Relaxed structures: P-3m1 La2O2Se(0001) on R-3m LaSb5O12(10-11)

6 cells of La2O2Se(0001) on 2 of LaSb5O12(10-11), with [1-100] along [01-1-1]; the film is strained by +3.2% and −4.1% in the plane and +0.5% along its normal. The learned potential PET-MAD placed the film on the substrate, for up to three pairs of terminations. DFT then relaxed up to 6 Å on each side of the interface, with the rest of the substrate held and the rest of the film rigid, and the same atoms of each slab alone.

The interface (44 La, 132 O, 40 Sb and 18 Se atoms), relaxed in r2SCAN+rVV10:
234
Lattice="3.0515 6.1866 0 -10.7449 6.1866 0 0 0 60.48" pbc="T T F"
O -6.254 8.599 7.715
O -1.379 7.828 7.915
Sb -3.046 6.872 8.127
Sb -3.035 2.374 9.128
Sb -6.695 8.94 9.445
O -2.518 5.581 9.555
O -3.909 7.928 9.571
O -0.196 1.456 9.713
O -6.224 10.933 9.707
O -8.441 9.483 10.082
O 0.075 6.935 10.228
O -6.793 7.066 10.235
O -4.41 3.24 10.274
O -0.033 4.337 10.36
O -6.663 4.441 10.446
Sb 0.634 2.589 11.007
Sb -8.074 5.66 11.086
Sb -1.201 5.703 11.103
La 2.271 5.796 11.117
Sb -3.052 8.855 11.115
La -4.621 5.775 11.27
O -9.282 7.056 11.682
O -2.442 7.106 11.8
O -4.794 8.334 11.948
O -2.466 4.495 12.014
O -0.917 2.006 12.157
O -6.276 10.752 12.232
O 1.427 3.594 12.579
O -6.829 5.94 12.642
O 0.019 5.94 12.649
O -5.371 3.603 12.685
Sb -2.308 2.884 13.208
Sb -6.154 9.082 13.225
O -4.504 5.778 13.795
O 2.394 5.778 13.795
Sb -6.168 4.743 14.075
Sb 0.731 4.743 14.075
O -0.933 3.709 14.354
O -4.78 9.896 14.354
Sb -10.039 6.626 14.957
Sb -3.141 6.626 14.957
O -5.478 3.558 15.495
O 1.42 3.558 15.495
O -6.926 5.886 15.495
O -0.027 5.886 15.495
O -0.657 1.285 16.12
O -2.985 5.029 16.12
O -4.504 7.472 16.12
O -6.832 11.215 16.12
O -3.01 2.417 16.326
O -6.857 8.604 16.326
Sb -4.244 3.795 17.019
La -0.795 3.795 17.019
Sb -6.168 6.888 17.019
Sb 0.731 6.888 17.019
Sb -8.091 9.981 17.019
La -4.642 9.981 17.019
O -5.478 5.172 17.711
O 1.42 5.172 17.711
O -7.831 6.304 17.918
O -0.933 6.304 17.918
O -9.351 8.747 17.918
O -2.452 8.747 17.918
O -1.563 1.703 18.542
O -3.01 4.031 18.542
O -5.41 7.89 18.542
O -6.857 10.218 18.542
Sb -9.195 7.151 19.081
Sb -2.296 7.151 19.081
O -0.657 3.88 19.683
O -4.504 10.067 19.683
Sb -2.321 2.846 19.963
Sb -6.168 9.033 19.963
O -7.831 7.998 20.243
O -0.933 7.998 20.243
Sb -6.192 4.728 20.845
Sb 0.706 4.728 20.845
O -1.631 1.661 21.384
O -3.079 3.989 21.384
O -5.478 7.847 21.384
O -6.926 10.175 21.384
O 0.862 3.131 22.008
O -7.555 5.574 22.008
O -0.657 5.574 22.008
O -2.985 9.318 22.008
O -9.909 6.707 22.215
O -3.01 6.707 22.215
Sb -0.398 1.897 22.907
Sb -2.321 4.991 22.907
La -7.693 8.084 22.907
Sb -4.244 8.084 22.907
La -0.795 8.084 22.907
Sb -6.168 11.177 22.907
O -1.631 3.275 23.6
O -5.478 9.461 23.6
O -3.985 4.407 23.806
O -5.504 6.85 23.806
O 1.395 6.85 23.806
O -7.831 10.594 23.806
O 0.836 2.134 24.431
O -8.461 5.992 24.431
O -1.563 5.992 24.431
O -3.01 8.321 24.431
Sb -5.348 5.253 24.969
Sb 1.55 5.253 24.969
O -7.555 8.17 25.572
O -0.657 8.17 25.572
Sb -9.219 7.135 25.851
Sb -2.321 7.135 25.851
O -3.976 6.085 26.129
O 2.897 6.122 26.134
Sb -2.357 2.85 26.681
Sb -6.199 9.043 26.698
O -3.096 8.31 27.211
O 0.827 2.14 27.259
O -8.564 5.935 27.274
O -1.622 6.01 27.335
O -2.206 1.275 27.841
O -3.737 3.705 27.847
O -6.05 7.428 27.834
O -7.518 9.902 27.899
O -6.133 4.818 28.05
O 0.83 4.872 28.197
La -3.852 6.178 28.679
Sb -7.32 6.22 28.757
La 2.973 6.206 28.842
Sb -9.185 9.319 28.819
Sb -2.367 9.299 28.753
Sb -0.377 6.269 28.936
O -8.5 7.584 29.491
O -1.71 7.608 29.495
O -4.061 8.672 29.559
O -0.091 2.447 29.671
O -8.553 5.044 29.818
O -1.636 5.047 29.864
O -5.989 6.442 30.228
Sb -1.875 3.026 30.307
O -4.75 4.127 30.284
O 0.938 6.776 30.333
O -8.528 10.251 30.39
Sb -5.555 9.425 30.604
Sb -5.769 5.218 31.746
O -4.198 10.022 32.035
O -1.065 3.227 32.057
La 1.369 3.335 32.513
O -7.116 6.434 32.709
O 0.512 1.079 32.933
O -6.925 9.646 33.04
O 0.24 5.366 33.122
O -3.379 7.143 33.179
O -3.323 3.037 33.256
La -1.764 1.185 33.424
La -2.041 5.079 33.448
La -9.049 5.516 33.642
La -5.712 7.802 33.809
La -2.33 9.009 33.812
Se -0.797 3.265 35.753
Se -4.421 5.34 35.765
Se 2.453 5.346 35.786
Se -1.047 7.274 35.856
Se -7.967 7.438 35.864
Se -4.609 9.62 35.88
La 0.443 1.268 37.888
La -3.135 3.33 37.895
La -6.709 5.426 37.921
La 0.192 5.375 37.909
La -3.397 7.448 37.917
La -6.992 9.536 37.901
O -1.869 1.304 38.543
O -5.451 3.366 38.543
O 1.447 3.366 38.543
O -9.033 5.428 38.543
O -2.135 5.428 38.543
O -5.716 7.49 38.543
O 0.468 1.245 40.317
O -3.113 3.307 40.317
O -6.695 5.369 40.317
O 0.203 5.369 40.317
O -3.378 7.431 40.317
O -6.96 9.493 40.317
La -1.853 1.275 40.952
La -5.435 3.337 40.952
La 1.464 3.337 40.952
La -9.016 5.399 40.952
La -2.118 5.399 40.952
La -5.7 7.461 40.952
Se -0.838 3.338 43.024
Se -4.42 5.4 43.024
Se 2.478 5.4 43.024
Se -8.002 7.462 43.024
Se -1.103 7.462 43.024
Se -4.685 9.524 43.024
La 0.447 1.273 45.097
La -3.135 3.335 45.097
La -6.716 5.397 45.097
La 0.182 5.397 45.097
La -3.4 7.459 45.097
La -6.981 9.522 45.097
O -1.869 1.304 45.732
O -5.451 3.366 45.732
O 1.447 3.366 45.732
O -9.033 5.428 45.732
O -2.135 5.428 45.732
O -5.716 7.49 45.732
O 0.468 1.245 47.507
O -3.113 3.307 47.507
O -6.695 5.369 47.507
O 0.203 5.369 47.507
O -3.378 7.431 47.507
O -6.96 9.493 47.507
La -1.853 1.275 48.142
La -5.435 3.337 48.142
La 1.464 3.337 48.142
La -9.016 5.399 48.142
La -2.118 5.399 48.142
La -5.7 7.461 48.142
Se -0.846 3.353 50.224
Se -4.428 5.415 50.224
Se 2.47 5.415 50.224
Se -8.01 7.478 50.224
Se -1.111 7.478 50.224
Se -4.693 9.54 50.224
La 0.428 1.301 52.311
La -3.153 3.363 52.311
La -6.735 5.425 52.311
La 0.163 5.425 52.311
La -3.418 7.487 52.311
La -7 9.55 52.311
O -1.862 1.292 52.866
O -5.443 3.354 52.866
O 1.455 3.354 52.866
O -9.025 5.417 52.866
O -2.127 5.417 52.866
O -5.708 7.479 52.866

The strained slab of P-3m1 La2O2Se(0001) alone (36 La, 36 O and 18 Se atoms), relaxed in r2SCAN+rVV10:
90
Lattice="3.0515 6.1866 0 -10.7449 6.1866 0 0 0 33.6" pbc="T T F"
O 0.492 1.233 6.975
O -3.09 3.293 6.975
O -6.673 5.355 6.975
O 0.226 5.356 6.975
O -3.355 7.419 6.975
O -6.935 9.477 6.976
La -1.799 1.218 7.543
La -5.38 3.28 7.543
La 1.518 3.279 7.543
La -8.961 5.341 7.543
La -2.063 5.342 7.543
La -5.646 7.405 7.543
Se -0.795 3.301 9.608
Se -4.377 5.363 9.608
Se 2.522 5.363 9.608
Se -7.958 7.425 9.609
Se -1.06 7.425 9.608
Se -4.642 9.487 9.609
La 0.476 1.256 11.677
La -3.105 3.318 11.677
La -6.687 5.38 11.677
La 0.211 5.38 11.677
La -3.37 7.442 11.677
La -6.952 9.505 11.677
O -1.845 1.291 12.315
O -5.427 3.353 12.315
O 1.471 3.353 12.315
O -9.009 5.416 12.315
O -2.11 5.416 12.315
O -5.692 7.478 12.315
O 0.492 1.232 14.089
O -3.089 3.295 14.089
O -6.671 5.357 14.089
O 0.227 5.357 14.089
O -3.354 7.419 14.089
O -6.936 9.481 14.089
La -1.829 1.263 14.725
La -5.41 3.325 14.725
La 1.488 3.325 14.725
La -8.992 5.387 14.725
La -2.094 5.387 14.725
La -5.676 7.449 14.725
Se -0.814 3.326 16.796
Se -4.396 5.388 16.796
Se 2.502 5.388 16.796
Se -7.977 7.45 16.796
Se -1.079 7.45 16.796
Se -4.661 9.512 16.796
La 0.471 1.26 18.87
La -3.11 3.323 18.87
La -6.692 5.385 18.87
La 0.206 5.385 18.87
La -3.376 7.447 18.87
La -6.957 9.509 18.87
O -1.845 1.291 19.505
O -5.427 3.353 19.505
O 1.471 3.353 19.505
O -9.009 5.416 19.505
O -2.11 5.416 19.505
O -5.692 7.478 19.505
O 0.492 1.232 21.279
O -3.089 3.295 21.279
O -6.671 5.357 21.279
O 0.227 5.357 21.279
O -3.354 7.419 21.279
O -6.936 9.481 21.279
La -1.829 1.263 21.914
La -5.41 3.325 21.914
La 1.488 3.325 21.914
La -8.992 5.387 21.914
La -2.094 5.387 21.914
La -5.676 7.449 21.914
Se -0.822 3.341 23.996
Se -4.404 5.403 23.996
Se 2.494 5.403 23.996
Se -7.985 7.465 23.996
Se -1.087 7.465 23.996
Se -4.669 9.527 23.996
La 0.453 1.288 26.084
La -3.129 3.351 26.084
La -6.711 5.413 26.084
La 0.187 5.413 26.084
La -3.394 7.475 26.084
La -6.976 9.537 26.084
O -1.837 1.28 26.638
O -5.419 3.342 26.638
O 1.479 3.342 26.638
O -9.001 5.404 26.638
O -2.103 5.404 26.638
O -5.684 7.466 26.638
